Relaxed structures from a DFT study of benzotriazole adsorbed on W(110), with half a layer of O in threefold hollows (2×1)

They can include metastable forms and reference structures, such as a clean host or a free molecule. Learned potentials proposed many of the starting structures, and made any amorphous part.

A slab (C6H5N3O8W64), relaxed in r2SCAN+rVV10 with the first 32 atoms held:
86
Lattice="10.9511 0 0 -3.6504 10.3248 0 0 0 29" pbc="T T F"
W 0.913 1.291 5
W 3.65 1.291 5
W 6.388 1.291 5
W 9.126 1.291 5
W 0 3.872 5
W 2.738 3.872 5
W 5.476 3.872 5
W 8.213 3.872 5
W -0.913 6.453 5
W 1.825 6.453 5
W 4.563 6.453 5
W 7.301 6.453 5
W -1.825 9.034 5
W 0.913 9.034 5
W 3.65 9.034 5
W 6.388 9.034 5
W 0 0 7.235
W 2.738 0 7.235
W 5.476 0 7.235
W 8.213 0 7.235
W -0.913 2.581 7.235
W 1.825 2.581 7.235
W 4.563 2.581 7.235
W 7.301 2.581 7.235
W -1.825 5.162 7.235
W 0.913 5.162 7.235
W 3.65 5.162 7.235
W 6.388 5.162 7.235
W -2.738 7.744 7.235
W 0 7.744 7.235
W 2.738 7.744 7.235
W 5.476 7.744 7.235
W 0.897 9.053 9.445
W 0.891 1.309 9.509
W 3.631 1.301 9.452
W 6.372 1.289 9.48
W 9.103 1.302 9.474
W -0.018 3.895 9.521
W 2.72 3.881 9.455
W 5.474 3.872 9.495
W 8.203 3.881 9.487
W -0.908 6.481 9.481
W 1.812 6.469 9.456
W 4.555 6.46 9.494
W 7.294 6.459 9.463
W -1.833 9.046 9.497
W 3.643 9.038 9.495
W 6.375 9.044 9.46
W 5.38 0.094 11.637
W 10.856 0.082 11.681
W 1.848 2.556 11.713
W 9.956 2.598 11.729
W 4.475 2.667 11.656
W 0.92 5.133 11.705
W 6.369 5.138 11.71
W 3.539 5.247 11.654
W 8.988 5.244 11.726
W 0.018 7.721 11.689
W 5.497 7.713 11.714
W 2.645 7.827 11.658
W 8.12 7.805 11.668
W -0.897 10.298 11.708
W 4.568 10.28 11.7
W 7.307 2.553 11.756
O -1.401 8.65 12.848
O 6.8 0.834 12.875
O 1.35 0.891 12.869
O 0.508 3.467 12.903
O 5.87 3.499 12.875
O 4.977 6.067 12.86
O -0.368 6.152 12.905
O 4.077 8.637 12.86
N 8.606 2.886 13.538
N 8.97 4.212 13.544
N -1.385 4.48 14.721
H -0.779 5.295 14.704
H 8.256 0.301 14.77
C 8.951 2.347 14.779
C 8.785 1.075 15.309
C 9.617 3.352 15.498
C 9.331 0.845 16.566
C -0.789 3.124 16.752
H 5.578 10.188 17.009
C 10.01 1.845 17.27
H -0.267 3.902 17.293
H -0.526 1.617 18.243

A slab (C6H5N3O8W64), relaxed in r2SCAN+rVV10 with the first 32 atoms held:
86
Lattice="10.9511 0 0 -3.6504 10.3248 0 0 0 29" pbc="T T F"
W 0.913 1.291 5
W 3.65 1.291 5
W 6.388 1.291 5
W 9.126 1.291 5
W 0 3.872 5
W 2.738 3.872 5
W 5.476 3.872 5
W 8.213 3.872 5
W -0.913 6.453 5
W 1.825 6.453 5
W 4.563 6.453 5
W 7.301 6.453 5
W -1.825 9.034 5
W 0.913 9.034 5
W 3.65 9.034 5
W 6.388 9.034 5
W 0 0 7.235
W 2.738 0 7.235
W 5.476 0 7.235
W 8.213 0 7.235
W -0.913 2.581 7.235
W 1.825 2.581 7.235
W 4.563 2.581 7.235
W 7.301 2.581 7.235
W -1.825 5.162 7.235
W 0.913 5.162 7.235
W 3.65 5.162 7.235
W 6.388 5.162 7.235
W -2.738 7.744 7.235
W 0 7.744 7.235
W 2.738 7.744 7.235
W 5.476 7.744 7.235
W 3.635 1.309 9.445
W 0.905 1.302 9.497
W 6.38 1.295 9.495
W 9.113 1.301 9.46
W -0.022 3.89 9.51
W 2.718 3.882 9.452
W 5.459 3.87 9.48
W 8.191 3.883 9.474
W -0.931 6.476 9.521
W 1.807 6.462 9.455
W 4.561 6.453 9.495
W 7.29 6.462 9.487
W 3.643 9.041 9.494
W 6.381 9.04 9.463
W -1.82 9.062 9.481
W 0.899 9.051 9.456
W 4.467 2.675 11.637
W 5.383 0.084 11.658
W 10.857 0.062 11.668
W 7.306 2.537 11.7
W 1.841 2.554 11.708
W 9.943 2.663 11.681
W 0.935 5.137 11.713
W 3.563 5.249 11.656
W 9.043 5.179 11.73
W 0.007 7.714 11.705
W 5.456 7.719 11.709
W 2.626 7.828 11.654
W 8.076 7.825 11.726
W -0.894 10.302 11.689
W 4.585 10.294 11.714
W 6.394 5.135 11.756
O 1.337 0.907 12.848
O 6.814 0.893 12.861
O 5.887 3.416 12.875
O 0.437 3.472 12.869
O -0.405 6.048 12.903
O 4.957 6.08 12.875
O 4.064 8.648 12.86
O -1.281 8.733 12.905
N 7.692 5.468 13.538
N 8.056 6.794 13.543
N -2.304 7.064 14.722
H -1.699 7.88 14.707
H 7.335 2.886 14.773
C 8.031 4.932 14.782
C 7.86 3.661 15.314
C 8.692 5.938 15.503
C 8.394 3.436 16.577
C -1.726 5.715 16.763
H 8.286 2.455 17.022
C 9.067 4.437 17.284
H -1.209 6.494 17.306
H -1.478 4.213 18.262

A slab (C6H5N3O8W64), relaxed in r2SCAN+rVV10 with the first 32 atoms held:
86
Lattice="10.9511 0 0 -3.6504 10.3248 0 0 0 29" pbc="T T F"
W 0.913 1.291 5
W 3.65 1.291 5
W 6.388 1.291 5
W 9.126 1.291 5
W 0 3.872 5
W 2.738 3.872 5
W 5.476 3.872 5
W 8.213 3.872 5
W -0.913 6.453 5
W 1.825 6.453 5
W 4.563 6.453 5
W 7.301 6.453 5
W -1.825 9.034 5
W 0.913 9.034 5
W 3.65 9.034 5
W 6.388 9.034 5
W 0 0 7.235
W 2.738 0 7.235
W 5.476 0 7.235
W 8.213 0 7.235
W -0.913 2.581 7.235
W 1.825 2.581 7.235
W 4.563 2.581 7.235
W 7.301 2.581 7.235
W -1.825 5.162 7.235
W 0.913 5.162 7.235
W 3.65 5.162 7.235
W 6.388 5.162 7.235
W -2.738 7.744 7.235
W 0 7.744 7.235
W 2.738 7.744 7.235
W 5.476 7.744 7.235
W 6.374 9.057 9.447
W 0.896 1.286 9.477
W 3.63 1.296 9.465
W 6.37 1.308 9.504
W 9.104 1.305 9.455
W -0.009 3.873 9.492
W 2.733 3.885 9.489
W 5.454 3.894 9.529
W 8.192 3.884 9.457
W -0.919 6.459 9.496
W 1.818 6.456 9.461
W 4.571 6.484 9.475
W 7.286 6.469 9.458
W -1.835 9.036 9.495
W 0.899 9.042 9.458
W 3.645 9.046 9.495
W 10.856 0.099 11.642
W 5.37 0.08 11.67
W 1.815 2.544 11.723
W 7.303 2.562 11.715
W 9.945 2.676 11.655
W 0.896 5.141 11.708
W 6.387 5.132 11.716
W 9.017 5.246 11.657
W 3.52 5.259 11.746
W 0.022 7.713 11.717
W 5.494 7.723 11.688
W 2.648 7.792 11.662
W 8.121 7.831 11.656
W -0.913 10.279 11.704
W 4.576 10.303 11.709
W 4.469 2.558 11.752
O 4.065 8.652 12.845
O 1.339 0.843 12.898
O 6.82 0.896 12.865
O 0.413 3.496 12.868
O 5.94 3.488 12.897
O -0.501 6.07 12.86
O 5.099 6.163 12.89
O -1.404 8.632 12.859
N 3.161 2.972 13.418
N 3.229 4.348 13.596
H 2.432 1.584 14.696
N 3.079 2.369 14.691
C 3.183 4.608 14.939
H 3.371 6.751 15.078
C 3.014 3.387 15.62
C 3.228 5.822 15.616
C 2.86 3.348 16.996
C 3.087 5.777 16.994
H 2.723 2.413 17.523
H 3.119 6.698 17.561
C 2.899 4.564 17.669
H 2.785 4.572 18.746

A slab (C6H5N3O8W64), relaxed in rev-vdW-DF2 with the first 32 atoms held:
86
Lattice="10.9873 0 0 -3.6624 10.3589 0 0 0 29.0957" pbc="T T F"
W 0.916 1.295 5.017
W 3.662 1.295 5.017
W 6.409 1.295 5.017
W 9.156 1.295 5.017
W 0 3.885 5.017
W 2.747 3.885 5.017
W 5.494 3.885 5.017
W 8.24 3.885 5.017
W -0.916 6.474 5.017
W 1.831 6.474 5.017
W 4.578 6.474 5.017
W 7.325 6.474 5.017
W -1.831 9.064 5.017
W 0.916 9.064 5.017
W 3.662 9.064 5.017
W 6.409 9.064 5.017
W 0 0 7.259
W 2.747 0 7.259
W 5.494 0 7.259
W 8.24 0 7.259
W -0.916 2.59 7.259
W 1.831 2.59 7.259
W 4.578 2.59 7.259
W 7.325 2.59 7.259
W -1.831 5.179 7.259
W 0.916 5.179 7.259
W 3.662 5.179 7.259
W 6.409 5.179 7.259
W -2.747 7.77 7.259
W 0 7.77 7.259
W 2.747 7.77 7.259
W 5.494 7.77 7.259
W 0.891 1.314 9.539
W 3.641 1.308 9.481
W 6.393 1.294 9.509
W 9.131 1.306 9.501
W -0.02 3.908 9.549
W 2.727 3.895 9.484
W 5.492 3.884 9.525
W 8.23 3.896 9.517
W -0.912 6.502 9.508
W 1.817 6.492 9.485
W 4.57 6.481 9.524
W 7.317 6.482 9.491
W -1.841 9.076 9.527
W 0.899 9.085 9.473
W 3.654 9.068 9.524
W 6.395 9.076 9.489
W 5.392 0.1 11.675
W 10.886 0.087 11.719
W 1.847 2.569 11.746
W 4.483 2.684 11.693
W 0.916 5.153 11.737
W 6.385 5.158 11.742
W 3.545 5.271 11.692
W 5.51 7.742 11.746
W 0.012 7.751 11.719
W 8.142 7.837 11.704
W 2.649 7.862 11.693
W -0.906 10.336 11.739
W 4.576 10.319 11.732
W 7.326 2.567 11.794
W 9.986 2.604 11.762
W 9.015 5.266 11.764
O 6.818 0.842 12.919
O 1.358 0.897 12.915
O 0.506 3.486 12.946
O 5.887 3.514 12.922
O 4.995 6.091 12.905
O -0.367 6.179 12.948
O -1.403 8.682 12.892
O 4.092 8.669 12.906
N 8.641 2.905 13.575
N 8.98 4.247 13.588
H 8.288 0.312 14.823
C 8.961 2.377 14.835
N -1.436 4.528 14.781
H -0.831 5.356 14.771
C 8.796 1.102 15.373
C 9.596 3.399 15.569
C 9.309 0.887 16.653
C -0.877 3.186 16.844
H 5.542 10.259 17.103
C 9.959 1.904 17.371
H -0.378 3.98 17.398
H 10.352 1.688 18.364

A slab (C6H5N3O8W64), relaxed in vdW-DF2 with the first 32 atoms held:
86
Lattice="11.2424 0 0 -3.7475 10.5994 0 0 0 29.7714" pbc="T T F"
W 0.937 1.325 5.133
W 3.747 1.325 5.133
W 6.558 1.325 5.133
W 9.369 1.325 5.133
W 0 3.975 5.133
W 2.811 3.975 5.133
W 5.622 3.975 5.133
W 8.431 3.975 5.133
W -0.937 6.625 5.133
W 1.873 6.625 5.133
W 4.684 6.625 5.133
W 7.495 6.625 5.133
W -1.874 9.274 5.133
W 0.937 9.274 5.133
W 3.747 9.274 5.133
W 6.558 9.274 5.133
W 0 0 7.428
W 2.811 0 7.428
W 5.622 0 7.428
W 8.431 0 7.428
W -0.937 2.65 7.428
W 1.873 2.65 7.428
W 4.684 2.65 7.428
W 7.495 2.65 7.428
W -1.874 5.299 7.428
W 0.937 5.299 7.428
W 3.747 5.299 7.428
W 6.558 5.299 7.428
W -2.811 7.95 7.428
W 0 7.95 7.428
W 2.811 7.95 7.428
W 5.622 7.95 7.428
W 3.726 1.338 9.702
W 6.544 1.326 9.735
W 9.342 1.335 9.721
W 2.79 3.985 9.705
W 5.623 3.974 9.75
W 8.422 3.989 9.744
W 1.859 6.644 9.705
W 4.678 6.632 9.747
W 7.488 6.632 9.712
W -0.931 6.652 9.737
W 0.921 9.297 9.693
W 3.741 9.278 9.748
W 6.545 9.287 9.712
W 0.913 1.345 9.764
W -0.019 3.998 9.776
W -1.879 9.286 9.752
W 5.508 0.102 11.947
W 11.128 0.094 11.991
W 1.91 2.62 12.024
W 10.211 2.648 12.028
W 4.577 2.743 11.965
W 0.957 5.265 12.014
W 6.544 5.271 12.015
W 3.614 5.393 11.963
W 9.202 5.394 12.048
W 0.034 7.924 11.999
W 5.657 7.915 12.025
W 2.704 8.045 11.964
W 8.325 8.005 11.982
W -0.91 10.566 12.016
W 4.698 10.55 12.01
W 7.512 2.619 12.07
O 6.98 0.85 13.199
O 1.394 0.905 13.195
O 0.517 3.558 13.219
O 6.02 3.584 13.197
O 5.112 6.222 13.183
O -0.355 6.321 13.233
O -1.438 8.872 13.172
O 4.191 8.86 13.184
N 8.832 3.014 13.948
N 9.187 4.361 13.935
N -1.49 4.661 15.146
H -0.882 5.477 15.144
H 8.432 0.458 15.243
C 9.136 2.508 15.225
C 8.943 1.24 15.785
C 9.776 3.536 15.955
C 9.434 1.036 17.078
C -0.975 3.333 17.247
H 9.307 0.066 17.54
C 10.09 2.059 17.793
H -0.479 4.123 17.794
H 10.461 1.855 18.788
